Relaxed structures from a DFT study of Mg on Hf's site next to interstitial Cu in HfO2 (P21/c)

They can include metastable forms and reference structures, such as a clean host or a free molecule. Learned potentials proposed many of the starting structures, and made any amorphous part.

A periodic cell (CuHf47MgO96, charge +1), relaxed in HSE06:
145
Lattice="-4.2463 10.3485 -5.2284 4.2463 10.3485 5.2284 11.134 -5.1742 -5.2284" pbc="T T T"
Hf 7.79 7.566 -8.939
O 6.278 6.4 -8.004
O 6.77 9.119 -7.794
O 6.686 3.912 -7.719
O 8.553 6.885 -7.057
Mg 5.308 7.916 -7.078
O 8.488 1.733 -7.029
O 3.399 6.961 -6.894
Hf 5.12 2.802 -6.753
Hf -0.025 7.97 -6.75
Hf 7.341 0.208 -6.318
Hf 2.157 5.316 -6.336
Hf 7.318 5.444 -6.325
Hf 7.333 10.518 -6.332
Hf 2.189 10.583 -6.314
O 9.079 -0.847 -6.067
O 3.914 4.318 -6.016
O 9.027 4.313 -6.007
O 3.94 9.338 -6.014
O -1.195 9.475 -6.035
O 9.079 9.476 -6.034
O 10.897 -3.841 -5.366
O 0.652 11.677 -5.351
O 5.764 1.329 -5.336
O 10.897 1.344 -5.321
O 0.628 6.487 -5.289
O 5.775 6.533 -5.328
O 10.897 6.509 -5.335
Cu 3.557 7.749 -5.278
O 5.755 11.677 -5.34
O 10.9 11.688 -5.346
O 6.247 3.838 -5.112
O 1.1 8.999 -5.091
O 6.333 9.124 -5.023
O 3.008 6.201 -4.486
O -2.164 11.232 -4.456
O 8.09 0.88 -4.441
O 8.091 6.083 -4.435
O 2.981 11.2 -4.449
O 8.112 11.257 -4.446
Hf 4.758 4.948 -4.15
Hf 9.807 -0.226 -4.135
Hf 9.783 4.972 -4.128
Hf 9.799 10.138 -4.144
Hf -0.492 10.151 -4.147
Hf 4.772 10.201 -4.145
Hf 9.817 15.317 -4.134
Hf 6.915 2.35 -3.705
Hf 12.022 2.37 -3.689
Hf 12.007 7.536 -3.695
Hf 6.896 7.575 -3.734
Hf 1.782 12.712 -3.708
Hf 6.942 12.726 -3.708
Hf 12.013 12.728 -3.701
Hf 1.525 7.544 -3.584
O 3.483 8.539 -3.624
O 8.618 -1.709 -3.497
O 3.47 3.536 -3.412
O 8.606 3.468 -3.399
O -1.626 8.625 -3.406
O 8.618 8.654 -3.4
O -1.601 13.798 -3.425
O 3.496 13.802 -3.421
O 8.623 13.825 -3.394
O 5.327 1.264 -2.723
O 10.44 1.265 -2.718
O 0.109 6.387 -2.676
O 5.313 6.431 -2.728
O 10.443 6.43 -2.715
O 0.218 11.583 -2.73
O 5.355 11.618 -2.727
O 10.448 11.604 -2.727
O 5.37 16.766 -2.693
O 5.806 -1.252 -2.48
O 0.674 3.911 -2.517
O 5.819 3.918 -2.509
O 10.93 3.926 -2.485
O 0.652 9.068 -2.467
O 5.714 9.097 -2.486
O 10.935 9.085 -2.494
O 0.7 14.256 -2.501
O 5.798 14.256 -2.506
O 2.486 6.878 -1.858
O 2.527 1.717 -1.832
O 7.67 1.651 -1.821
O 12.769 1.708 -1.822
O 7.627 6.898 -1.82
O 12.758 6.882 -1.8
O 2.524 12.042 -1.829
O 7.649 12.06 -1.811
O 2.527 17.221 -1.81
Hf -0.903 2.796 -1.53
Hf 4.227 2.824 -1.536
Hf 9.376 2.8 -1.531
Hf 4.243 7.92 -1.51
Hf -0.965 7.987 -1.465
Hf 9.35 7.973 -1.528
Hf 4.217 13.136 -1.539
Hf -0.885 13.151 -1.527
Hf 1.324 0.217 -1.104
Hf 1.311 5.365 -1.056
Hf 6.48 5.389 -1.088
Hf 11.584 5.389 -1.062
Hf 1.328 10.562 -1.071
Hf 6.459 10.567 -1.079
Hf 1.32 15.732 -1.086
O 3.054 9.451 -0.867
O 3.046 4.305 -0.796
O 8.179 4.292 -0.796
O 13.299 4.303 -0.789
O 8.161 9.468 -0.786
O 3.049 14.636 -0.799
O 4.889 6.508 -0.12
O 10.013 6.513 -0.1
O 4.889 11.685 -0.12
O 0.246 3.843 0.082
O 5.365 3.84 0.106
O 10.492 3.839 0.119
O 0.219 9.03 0.13
O 5.358 9.006 0.116
O 10.483 9.02 0.123
O 0.247 14.191 0.119
O 5.378 14.21 0.106
O 0.246 19.373 0.113
O 7.207 6.05 0.8
O 2.085 6.055 0.792
O 2.08 11.213 0.787
O 7.205 11.236 0.798
O 2.061 16.387 0.811
O 12.308 6.036 0.87
Hf 3.797 4.952 1.092
Hf 8.928 4.964 1.082
Hf 3.795 10.127 1.076
Hf 8.911 10.139 1.088
Hf 3.744 15.271 1.089
Hf 6.021 7.546 1.538
Hf 11.172 7.607 1.529
Hf 6.021 12.73 1.532
O 2.611 8.639 1.803
O 7.743 8.632 1.828
O 2.603 13.77 1.802
O 4.456 6.423 2.5
O 4.454 11.594 2.483
O 4.924 9.086 2.725
Hf 3.337 7.976 3.7

A periodic cell (CuHf47MgO96, net moment 1 μB), relaxed in HSE06:
145
Lattice="-4.2463 10.3485 -5.2284 4.2463 10.3485 5.2284 11.134 -5.1742 -5.2284" pbc="T T T"
Hf 7.745 7.589 -8.953
O 6.197 6.442 -7.919
O 6.672 3.937 -7.706
O 6.69 9.09 -7.732
O 8.536 6.827 -7.051
O 8.543 1.726 -7.049
O 3.386 6.9 -7.044
Hf 5.09 2.794 -6.761
Hf -0.001 7.989 -6.765
Hf 5.086 8.003 -6.761
Hf 7.346 0.225 -6.328
Hf 2.202 5.396 -6.314
Hf 2.215 10.558 -6.331
Hf 7.344 10.561 -6.309
Hf 7.156 5.396 -6.216
O 9.052 4.376 -6.134
O -1.196 9.469 -6.143
O 9.061 -0.869 -6.037
O 3.935 4.315 -6.025
O 9.052 9.447 -6.023
O 3.959 9.509 -6.047
O 5.777 1.347 -5.353
O 0.705 11.717 -5.387
O 10.894 -3.83 -5.321
O 10.914 1.32 -5.343
O 0.621 6.498 -5.347
O 5.698 6.544 -5.302
O 10.881 6.507 -5.339
O 5.779 11.691 -5.348
O 10.904 11.679 -5.342
O 1.197 8.997 -5.187
O 6.22 3.866 -5.093
O 6.255 9.025 -5.112
Mg -0.297 10.189 -4.496
O 8.085 0.884 -4.443
O 2.924 6.049 -4.423
O 8.046 6.054 -4.431
O -2.18 11.203 -4.372
O 2.976 11.226 -4.442
O 8.092 11.227 -4.431
Hf 9.791 -0.204 -4.152
Hf 4.609 4.968 -4.102
Hf 9.798 4.992 -4.135
Hf 4.672 10.139 -4.142
Hf 9.806 10.134 -4.146
Hf 9.795 15.313 -4.139
Hf 6.895 2.372 -3.697
Hf 12.026 2.371 -3.696
Hf 12.037 7.543 -3.706
Hf 1.743 7.605 -3.715
Hf 6.886 7.571 -3.668
Hf 1.751 12.678 -3.707
Hf 6.893 12.723 -3.705
Hf 12.055 12.724 -3.697
O 8.619 3.475 -3.458
O 8.618 -1.708 -3.425
O 3.472 3.455 -3.405
O 3.508 8.63 -3.425
O 8.617 8.639 -3.411
O -1.6 8.692 -3.411
O -1.651 13.811 -3.401
O 3.48 13.803 -3.415
O 8.614 13.812 -3.414
O 5.328 1.255 -2.748
O 10.456 1.256 -2.734
O 0.192 6.423 -2.728
O 5.328 6.423 -2.709
O 10.449 6.433 -2.734
Cu -1.919 10.4 -2.658
O 0.197 11.578 -2.709
O 5.333 11.599 -2.729
O 10.468 11.617 -2.736
O 5.336 16.768 -2.738
O 5.818 -1.25 -2.542
O 0.678 3.917 -2.501
O 5.795 3.913 -2.491
O 10.925 3.927 -2.496
O 5.808 9.091 -2.491
O 10.934 9.1 -2.512
O 0.679 14.269 -2.497
O 5.801 14.26 -2.499
O 0.779 8.989 -2.401
O 2.5 1.726 -1.783
O 7.656 1.719 -1.842
O 12.772 1.707 -1.815
O 2.542 6.853 -1.829
O 7.642 6.893 -1.803
O 12.767 6.886 -1.817
O 2.528 12.032 -1.828
O 7.636 12.063 -1.814
O 2.525 17.225 -1.83
Hf -0.892 2.797 -1.532
Hf 4.24 2.794 -1.515
Hf 9.361 2.805 -1.538
Hf -0.819 7.937 -1.538
Hf 4.222 7.97 -1.524
Hf 9.362 7.986 -1.527
Hf 4.222 13.144 -1.535
Hf -0.842 13.165 -1.529
Hf 1.363 0.183 -1.075
Hf 1.358 5.388 -1.097
Hf 6.454 5.384 -1.078
Hf 11.586 5.389 -1.081
Hf 1.325 10.541 -1.116
Hf 6.45 10.561 -1.078
Hf 1.346 15.751 -1.092
O 3.052 4.289 -0.786
O 8.18 4.299 -0.812
O 13.304 4.298 -0.789
O 3.056 9.464 -0.789
O 8.183 9.493 -0.816
O 3.043 14.636 -0.794
O 4.886 6.509 -0.104
O 10.018 6.51 -0.119
O 4.881 11.678 -0.11
O 10.491 3.847 0.116
O 0.234 3.851 0.108
O 5.361 3.855 0.128
O 0.18 9.016 0.133
O 5.369 9.021 0.121
O 10.499 9.024 0.092
O 0.247 14.191 0.107
O 5.365 14.184 0.114
O 0.239 19.368 0.131
O 7.198 6.036 0.798
O 2.081 6.056 0.797
O 12.334 6.054 0.801
O 2.065 11.217 0.794
O 7.198 11.22 0.809
O 2.092 16.418 0.795
Hf 8.909 4.948 1.089
Hf 3.795 4.96 1.092
Hf 3.786 10.132 1.088
Hf 8.92 10.13 1.077
Hf 3.806 15.305 1.08
Hf 6.027 7.546 1.524
Hf 11.135 7.55 1.517
Hf 6.006 12.71 1.539
O 2.597 8.642 1.825
O 7.764 8.602 1.764
O 2.611 13.811 1.813
O 4.445 6.429 2.505
O 4.442 11.598 2.508
O 4.916 9.087 2.733
Hf 3.354 7.975 3.704

A periodic cell (CuHf47MgO96, charge -1), relaxed in HSE06:
145
Lattice="-4.2463 10.3485 -5.2284 4.2463 10.3485 5.2284 11.134 -5.1742 -5.2284" pbc="T T T"
Hf 7.775 7.55 -8.951
O 6.206 6.431 -7.946
O 6.669 3.923 -7.713
O 6.677 9.11 -7.73
O 8.547 1.705 -7.05
O 3.395 6.892 -7.049
O 8.464 6.955 -6.965
Hf 5.104 2.797 -6.759
Hf -0.005 7.982 -6.767
Hf 5.109 7.989 -6.763
Hf 7.349 0.226 -6.327
Hf 2.207 5.397 -6.311
Hf 7.249 5.384 -6.265
Hf 2.206 10.547 -6.316
Hf 7.344 10.566 -6.312
O -1.221 9.451 -6.174
O 9.061 -0.875 -6.03
O 3.929 4.307 -6.028
O 9.013 4.281 -6.003
O 3.952 9.486 -6.038
O 9.074 9.505 -6.023
O 0.69 11.708 -5.377
O 10.855 -3.837 -5.339
O 5.775 1.337 -5.349
O 10.914 1.325 -5.345
O 0.621 6.493 -5.348
O 5.732 6.523 -5.326
O 10.875 6.507 -5.322
O 5.776 11.682 -5.343
O 10.907 11.685 -5.345
O 1.169 8.994 -5.181
O 6.223 3.853 -5.1
O 6.26 9.02 -5.113
Mg -0.39 10.158 -4.518
O -2.187 11.257 -4.456
O 8.088 0.882 -4.437
O 8.054 6.038 -4.406
O 2.938 6.057 -4.434
O 2.974 11.22 -4.437
O 8.086 11.23 -4.42
Hf 9.802 -0.21 -4.147
Hf 4.634 4.969 -4.125
Hf 9.79 4.963 -4.117
Hf 4.675 10.129 -4.143
Hf 9.813 10.155 -4.136
Hf 9.802 15.309 -4.142
Hf 6.894 2.367 -3.694
Hf 12.025 2.371 -3.701
Hf 12.03 7.539 -3.701
Hf 1.736 7.599 -3.711
Hf 6.9 7.557 -3.687
Hf 1.747 12.673 -3.702
Hf 6.895 12.723 -3.697
Hf 12.092 12.757 -3.689
O 8.618 -1.711 -3.424
O 3.481 3.464 -3.413
O 8.606 3.466 -3.406
O 3.507 8.627 -3.423
O 8.627 8.637 -3.421
O -1.594 8.664 -3.403
O -1.639 13.813 -3.388
O 3.477 13.797 -3.416
O 8.608 13.814 -3.41
O 5.327 1.25 -2.745
O 10.452 1.264 -2.733
O 0.202 6.413 -2.729
O 5.336 6.424 -2.721
O 10.45 6.432 -2.719
O 0.207 11.592 -2.679
O 5.333 11.596 -2.729
O 10.468 11.619 -2.728
O 5.337 16.766 -2.735
O 5.815 -1.255 -2.536
O 0.679 3.911 -2.499
O 5.798 3.912 -2.49
O 10.921 3.921 -2.486
O 5.811 9.088 -2.497
O 10.938 9.1 -2.506
Cu -1.588 10.564 -2.485
O 0.683 14.272 -2.492
O 5.796 14.259 -2.496
O 0.81 8.979 -2.387
O 2.516 1.721 -1.823
O 7.647 1.705 -1.826
O 12.767 1.715 -1.815
O 2.554 6.84 -1.831
O 7.642 6.896 -1.801
O 12.764 6.882 -1.816
O 2.533 12.026 -1.828
O 7.637 12.064 -1.811
O 2.525 17.214 -1.836
Hf -0.844 7.972 -1.552
Hf -0.894 2.797 -1.528
Hf 4.239 2.794 -1.517
Hf 9.353 2.797 -1.525
Hf 4.225 7.967 -1.532
Hf 9.364 7.982 -1.529
Hf 4.22 13.142 -1.533
Hf -0.867 13.181 -1.504
Hf 1.354 0.21 -1.076
Hf 1.35 5.389 -1.095
Hf 6.456 5.384 -1.081
Hf 11.583 5.387 -1.077
Hf 1.326 10.535 -1.101
Hf 6.454 10.559 -1.085
Hf 1.341 15.75 -1.089
O 3.047 4.28 -0.781
O 8.176 4.297 -0.801
O 13.295 4.29 -0.791
O 3.066 9.464 -0.787
O 8.188 9.493 -0.823
O 3.041 14.631 -0.795
O 4.889 6.507 -0.11
O 10.012 6.506 -0.113
O 4.887 11.677 -0.113
O 0.241 3.839 0.115
O 10.484 3.843 0.122
O 5.363 3.85 0.13
O 0.203 9.026 0.143
O 5.377 9.019 0.115
O 10.499 9.017 0.096
O 0.244 14.193 0.117
O 5.364 14.187 0.114
O 0.236 19.374 0.119
O 7.195 6.032 0.799
O 12.327 6.046 0.801
O 2.083 6.055 0.798
O 2.074 11.221 0.797
O 7.202 11.217 0.8
O 2.089 16.405 0.792
Hf 8.906 4.947 1.094
Hf 3.795 4.953 1.096
Hf 3.793 10.129 1.089
Hf 8.922 10.126 1.076
Hf 3.801 15.303 1.084
Hf 6.023 7.545 1.523
Hf 11.141 7.546 1.521
Hf 6.017 12.714 1.53
O 2.595 8.644 1.821
O 7.768 8.592 1.753
O 2.607 13.809 1.815
O 4.441 6.43 2.501
O 4.446 11.602 2.502
O 4.91 9.083 2.72
Hf 3.356 7.977 3.704

A periodic cell (CuHf47MgO96, charge +1), relaxed in DD-r2SCAN (22% exact exchange):
145
Lattice="-4.2408 10.328 -5.2028 4.2408 10.328 5.2028 11.0645 -5.164 -5.2028" pbc="T T T"
Hf 7.727 7.555 -8.897
O 6.22 6.389 -7.962
O 6.719 9.105 -7.759
O 6.639 3.909 -7.689
O 8.413 1.753 -6.978
O 8.479 6.894 -7.006
Mg 5.265 7.903 -7.044
O 3.36 6.958 -6.862
Hf 5.08 2.796 -6.723
Hf -0.041 7.953 -6.718
Hf 7.288 0.206 -6.29
Hf 2.133 5.308 -6.311
Hf 7.262 5.434 -6.298
Hf 7.281 10.497 -6.304
Hf 2.161 10.558 -6.284
O 9.034 -0.822 -6.059
O 3.891 4.327 -6.003
O 8.981 4.329 -5.999
O 3.908 9.317 -5.99
O -1.188 9.478 -6.024
O 9.034 9.48 -6.025
O 10.826 -3.83 -5.337
O 5.717 1.332 -5.306
O 10.825 1.346 -5.293
O 0.607 6.478 -5.261
O 5.723 6.531 -5.304
O 10.823 6.5 -5.305
Cu 3.532 7.733 -5.254
O 0.631 11.656 -5.322
O 5.708 11.657 -5.312
O 10.827 11.668 -5.316
O 6.209 3.833 -5.094
O 1.09 8.98 -5.071
O 6.291 9.105 -5.008
O 2.982 6.191 -4.464
O 8.026 0.86 -4.405
O 8.021 6.05 -4.396
O -2.178 11.191 -4.417
O 2.945 11.162 -4.414
O 8.048 11.217 -4.408
Hf 9.751 -0.22 -4.117
Hf 4.726 4.944 -4.133
Hf 9.725 4.968 -4.11
Hf -0.497 10.136 -4.126
Hf 9.743 10.123 -4.126
Hf 4.737 10.183 -4.123
Hf 9.761 15.292 -4.116
Hf 6.871 2.35 -3.69
Hf 11.953 2.372 -3.673
Hf 11.938 7.527 -3.679
Hf 6.851 7.566 -3.718
Hf 1.764 12.692 -3.691
Hf 6.897 12.705 -3.693
Hf 11.945 12.709 -3.685
Hf 1.51 7.533 -3.568
O 3.466 8.514 -3.608
O 8.584 -1.722 -3.499
O 8.57 3.443 -3.402
O 3.455 3.52 -3.41
O -1.61 8.588 -3.41
O 8.582 8.619 -3.403
O -1.588 13.753 -3.428
O 3.484 13.758 -3.423
O 8.587 13.78 -3.398
O 5.289 1.262 -2.707
O 10.379 1.262 -2.703
O 0.099 6.377 -2.66
O 5.275 6.418 -2.713
O 10.38 6.417 -2.699
O 0.204 11.562 -2.713
O 5.316 11.594 -2.71
O 10.385 11.581 -2.71
O 5.331 16.735 -2.679
O 5.78 -1.246 -2.475
O 0.672 3.909 -2.51
O 5.792 3.913 -2.503
O 10.877 3.921 -2.48
O 0.647 9.057 -2.46
O 5.691 9.081 -2.48
O 10.882 9.071 -2.49
O 0.698 14.233 -2.496
O 5.771 14.231 -2.502
O 2.498 1.735 -1.807
O 7.621 1.662 -1.8
O 12.69 1.728 -1.797
O 2.462 6.879 -1.837
O 7.572 6.906 -1.794
O 12.679 6.892 -1.775
O 2.495 12.04 -1.804
O 7.595 12.058 -1.788
O 2.497 17.209 -1.785
Hf -0.9 2.789 -1.524
Hf 4.207 2.817 -1.528
Hf 9.329 2.793 -1.525
Hf 4.22 7.907 -1.504
Hf -0.962 7.971 -1.458
Hf 9.303 7.957 -1.522
Hf -0.881 13.124 -1.522
Hf 4.197 13.11 -1.531
Hf 1.317 0.215 -1.1
Hf 1.303 5.353 -1.052
Hf 6.445 5.378 -1.085
Hf 11.525 5.377 -1.061
Hf 1.318 10.541 -1.067
Hf 6.426 10.545 -1.075
Hf 1.311 15.7 -1.083
O 3.049 9.451 -0.877
O 3.044 4.316 -0.808
O 8.151 4.303 -0.812
O 13.248 4.316 -0.806
O 8.136 9.471 -0.801
O 3.049 14.63 -0.814
O 4.861 6.499 -0.115
O 9.96 6.504 -0.097
O 4.861 11.667 -0.116
O 0.252 3.834 0.077
O 5.348 3.832 0.099
O 10.449 3.831 0.111
O 0.226 9.012 0.124
O 5.34 8.99 0.109
O 10.44 9.003 0.114
O 0.255 14.163 0.111
O 5.361 14.183 0.1
O 0.253 19.334 0.105
O 2.066 6.027 0.804
O 7.162 6.02 0.811
O 2.061 11.175 0.799
O 7.161 11.198 0.81
O 2.041 16.336 0.824
O 12.24 6.007 0.878
Hf 3.785 4.948 1.086
Hf 8.89 4.96 1.075
Hf 3.783 10.113 1.071
Hf 8.876 10.124 1.082
Hf 3.732 15.246 1.084
Hf 5.997 7.537 1.528
Hf 11.125 7.593 1.517
Hf 5.997 12.71 1.522
O 2.62 8.605 1.776
O 7.726 8.597 1.8
O 2.613 13.725 1.773
O 4.437 6.412 2.491
O 4.436 11.573 2.475
O 4.917 9.073 2.705
Hf 3.336 7.959 3.681

A periodic cell (CuHf47MgO96, net moment 1 μB), relaxed in DD-r2SCAN (22% exact exchange):
145
Lattice="-4.2408 10.328 -5.2028 4.2408 10.328 5.2028 11.0645 -5.164 -5.2028" pbc="T T T"
Hf 7.684 7.573 -8.912
O 6.142 6.426 -7.876
O 6.627 3.93 -7.671
O 6.644 9.071 -7.698
O 8.471 1.74 -6.998
O 8.473 6.815 -7.011
O 3.337 6.904 -6.991
Hf 5.05 2.784 -6.726
Hf -0.016 7.967 -6.732
Hf 5.045 7.982 -6.726
Hf 7.293 0.22 -6.297
Hf 2.173 5.38 -6.284
Hf 2.186 10.532 -6.3
Hf 7.29 10.535 -6.278
Hf 7.105 5.381 -6.186
O 9.001 4.377 -6.106
O -1.19 9.469 -6.134
O 9.015 -0.85 -6.024
O 3.916 4.327 -6.014
O 9.002 9.441 -6.007
O 3.938 9.508 -6.034
O 0.681 11.692 -5.356
O 10.821 -3.822 -5.291
O 5.728 1.342 -5.321
O 10.84 1.319 -5.311
O 0.599 6.486 -5.317
O 5.653 6.529 -5.271
O 10.808 6.495 -5.309
O 5.731 11.667 -5.315
O 10.831 11.656 -5.31
O 1.18 8.976 -5.164
O 6.181 3.852 -5.07
O 6.217 9.002 -5.091
Mg -0.307 10.164 -4.475
O 8.021 0.861 -4.403
O 2.884 6.014 -4.383
O 7.985 6.025 -4.393
O 2.937 11.182 -4.402
O 8.028 11.184 -4.391
O -2.185 11.17 -4.347
Hf 9.735 -0.203 -4.13
Hf 4.578 4.958 -4.08
Hf 9.741 4.982 -4.112
Hf 4.641 10.12 -4.121
Hf 9.75 10.116 -4.123
Hf 9.739 15.284 -4.117
Hf 6.851 2.368 -3.678
Hf 11.957 2.368 -3.677
Hf 11.967 7.53 -3.688
Hf 1.725 7.589 -3.697
Hf 1.729 12.653 -3.69
Hf 6.85 12.699 -3.686
Hf 11.987 12.705 -3.678
Hf 6.843 7.558 -3.65
O 8.581 3.448 -3.453
O 8.583 -1.726 -3.424
O 3.462 3.425 -3.408
O 3.497 8.59 -3.426
O 8.58 8.602 -3.409
O -1.595 8.676 -3.4
O -1.64 13.766 -3.399
O 3.467 13.753 -3.415
O 8.578 13.763 -3.413
O 5.29 1.249 -2.73
O 10.392 1.25 -2.714
O 0.178 6.409 -2.71
O 5.29 6.407 -2.691
O 10.386 6.417 -2.713
O 0.178 11.546 -2.695
O 5.294 11.573 -2.71
O 10.406 11.592 -2.717
O 5.298 16.731 -2.719
Cu -1.905 10.383 -2.643
O 5.79 -1.247 -2.533
O 0.675 3.91 -2.494
O 5.767 3.906 -2.482
O 10.872 3.919 -2.488
O 5.779 9.074 -2.483
O 10.882 9.083 -2.504
O 0.676 14.238 -2.488
O 5.773 14.232 -2.491
O 0.772 8.974 -2.396
O 2.47 1.742 -1.761
O 7.601 1.732 -1.814
O 12.693 1.719 -1.788
O 2.513 6.857 -1.802
O 7.588 6.897 -1.775
O 12.687 6.89 -1.79
O 2.493 12.028 -1.801
O 7.581 12.059 -1.786
O 2.496 17.209 -1.803
Hf -0.889 2.787 -1.524
Hf 4.217 2.783 -1.507
Hf 9.314 2.794 -1.528
Hf -0.819 7.92 -1.527
Hf 4.2 7.95 -1.516
Hf 9.315 7.965 -1.517
Hf -0.841 13.134 -1.521
Hf 4.199 13.113 -1.527
Hf 1.356 0.181 -1.071
Hf 1.348 5.372 -1.091
Hf 6.419 5.368 -1.072
Hf 11.526 5.374 -1.075
Hf 1.315 10.515 -1.11
Hf 6.416 10.535 -1.073
Hf 1.336 15.716 -1.087
O 3.05 4.299 -0.8
O 8.153 4.309 -0.824
O 13.252 4.307 -0.801
O 3.054 9.464 -0.802
O 8.157 9.493 -0.829
O 3.04 14.625 -0.807
O 4.857 6.497 -0.098
O 9.964 6.496 -0.112
O 4.852 11.655 -0.105
O 0.242 3.84 0.102
O 5.343 3.843 0.124
O 10.448 3.835 0.111
O 0.189 8.996 0.128
O 5.351 9 0.115
O 10.457 9.002 0.088
O 0.254 14.161 0.103
O 5.347 14.153 0.108
O 0.247 19.327 0.126
O 2.061 6.023 0.81
O 7.152 6.002 0.813
O 12.264 6.02 0.815
O 2.045 11.173 0.808
O 7.152 11.175 0.823
O 2.075 16.371 0.807
Hf 8.871 4.939 1.085
Hf 3.783 4.952 1.087
Hf 3.774 10.114 1.084
Hf 8.883 10.111 1.073
Hf 3.794 15.277 1.075
Hf 6.003 7.533 1.517
Hf 11.086 7.536 1.509
Hf 5.982 12.687 1.529
O 7.748 8.562 1.736
O 2.605 8.604 1.799
O 2.618 13.764 1.787
O 4.426 6.412 2.498
O 4.423 11.572 2.501
O 4.909 9.068 2.714
Hf 3.353 7.955 3.687

A periodic cell (CuHf47MgO96, charge -1), relaxed in DD-r2SCAN (22% exact exchange):
145
Lattice="-4.2408 10.328 -5.2028 4.2408 10.328 5.2028 11.0645 -5.164 -5.2028" pbc="T T T"
Hf 7.712 7.537 -8.906
O 6.147 6.416 -7.901
O 6.622 3.917 -7.68
O 6.63 9.093 -7.697
O 8.472 1.723 -6.997
O 3.346 6.899 -6.996
O 8.394 6.955 -6.916
Hf 5.063 2.788 -6.725
Hf -0.021 7.962 -6.733
Hf 5.067 7.971 -6.729
Hf 7.294 0.223 -6.295
Hf 2.178 5.382 -6.281
Hf 2.175 10.524 -6.284
Hf 7.29 10.542 -6.282
Hf 7.194 5.372 -6.235
O -1.211 9.457 -6.164
O 9.015 -0.853 -6.018
O 3.909 4.319 -6.017
O 8.964 4.292 -5.989
O 3.929 9.487 -6.026
O 9.027 9.506 -6.01
O 10.785 -3.827 -5.306
O 5.726 1.335 -5.317
O 10.839 1.326 -5.314
O 0.598 6.483 -5.317
O 5.684 6.512 -5.294
O 10.801 6.496 -5.292
O 0.665 11.684 -5.344
O 5.727 11.66 -5.311
O 10.833 11.665 -5.313
O 1.153 8.974 -5.158
O 6.184 3.842 -5.079
O 6.221 9 -5.093
Mg -0.399 10.132 -4.491
O 8.023 0.861 -4.397
O 2.898 6.024 -4.393
O 7.989 6.007 -4.367
O -2.196 11.213 -4.414
O 2.935 11.178 -4.397
O 8.02 11.186 -4.38
Hf 9.745 -0.207 -4.127
Hf 4.603 4.962 -4.103
Hf 9.732 4.956 -4.095
Hf 4.642 10.112 -4.123
Hf 9.756 10.138 -4.114
Hf 9.745 15.281 -4.12
Hf 6.849 2.365 -3.676
Hf 11.955 2.371 -3.682
Hf 6.856 7.545 -3.669
Hf 11.96 7.527 -3.683
Hf 1.718 7.586 -3.694
Hf 1.724 12.651 -3.685
Hf 6.85 12.701 -3.679
Hf 12.023 12.736 -3.672
O 8.582 -1.728 -3.425
O 3.471 3.435 -3.415
O 8.569 3.439 -3.406
O -1.583 8.633 -3.404
O 3.495 8.589 -3.423
O 8.591 8.599 -3.421
O 3.465 13.75 -3.416
O -1.628 13.767 -3.388
O 8.572 13.766 -3.411
O 5.288 1.246 -2.726
O 10.388 1.259 -2.714
O 0.188 6.399 -2.71
O 5.297 6.409 -2.702
O 10.386 6.417 -2.7
O 0.192 11.567 -2.665
O 5.293 11.571 -2.71
O 10.404 11.594 -2.708
O 5.298 16.731 -2.716
O 5.786 -1.25 -2.527
O 0.676 3.906 -2.492
O 5.77 3.906 -2.482
O 10.868 3.915 -2.479
O 5.782 9.073 -2.49
O 10.884 9.084 -2.498
Cu -1.592 10.548 -2.475
O 0.679 14.245 -2.485
O 5.768 14.233 -2.489
O 0.801 8.969 -2.385
O 2.483 1.741 -1.795
O 7.591 1.722 -1.798
O 12.686 1.732 -1.788
O 2.523 6.847 -1.803
O 7.586 6.903 -1.773
O 12.684 6.889 -1.788
O 2.501 12.024 -1.8
O 7.58 12.062 -1.782
O 2.494 17.203 -1.808
Hf -0.89 2.788 -1.52
Hf 4.216 2.783 -1.508
Hf 9.305 2.788 -1.516
Hf 4.203 7.949 -1.523
Hf -0.843 7.955 -1.545
Hf 9.316 7.963 -1.52
Hf 4.198 13.113 -1.526
Hf -0.866 13.151 -1.496
Hf 1.347 0.207 -1.07
Hf 1.339 5.375 -1.089
Hf 6.42 5.37 -1.075
Hf 11.523 5.373 -1.072
Hf 1.316 10.513 -1.097
Hf 6.419 10.536 -1.08
Hf 1.33 15.715 -1.083
O 3.045 4.291 -0.794
O 8.149 4.31 -0.815
O 13.243 4.302 -0.805
O 3.063 9.465 -0.801
O 8.161 9.495 -0.836
O 3.04 14.622 -0.809
O 4.859 6.496 -0.103
O 9.958 6.495 -0.107
O 4.857 11.656 -0.107
O 0.248 3.83 0.109
O 5.344 3.84 0.124
O 10.441 3.833 0.116
O 0.209 9.007 0.136
O 5.357 8.999 0.11
O 10.455 8.998 0.092
O 0.251 14.162 0.112
O 5.346 14.157 0.108
O 0.243 19.334 0.114
O 2.061 6.023 0.813
O 7.148 5.999 0.814
O 12.257 6.014 0.815
O 2.052 11.179 0.812
O 7.155 11.173 0.816
O 2.067 16.352 0.807
Hf 3.782 4.947 1.091
Hf 8.868 4.94 1.089
Hf 3.78 10.113 1.084
Hf 8.884 10.109 1.072
Hf 3.788 15.276 1.079
Hf 5.999 7.534 1.516
Hf 11.091 7.534 1.513
Hf 5.991 12.692 1.522
O 7.752 8.553 1.726
O 2.603 8.607 1.795
O 2.615 13.761 1.789
O 4.422 6.415 2.494
O 4.426 11.577 2.495
O 4.903 9.067 2.703
Hf 3.354 7.958 3.687
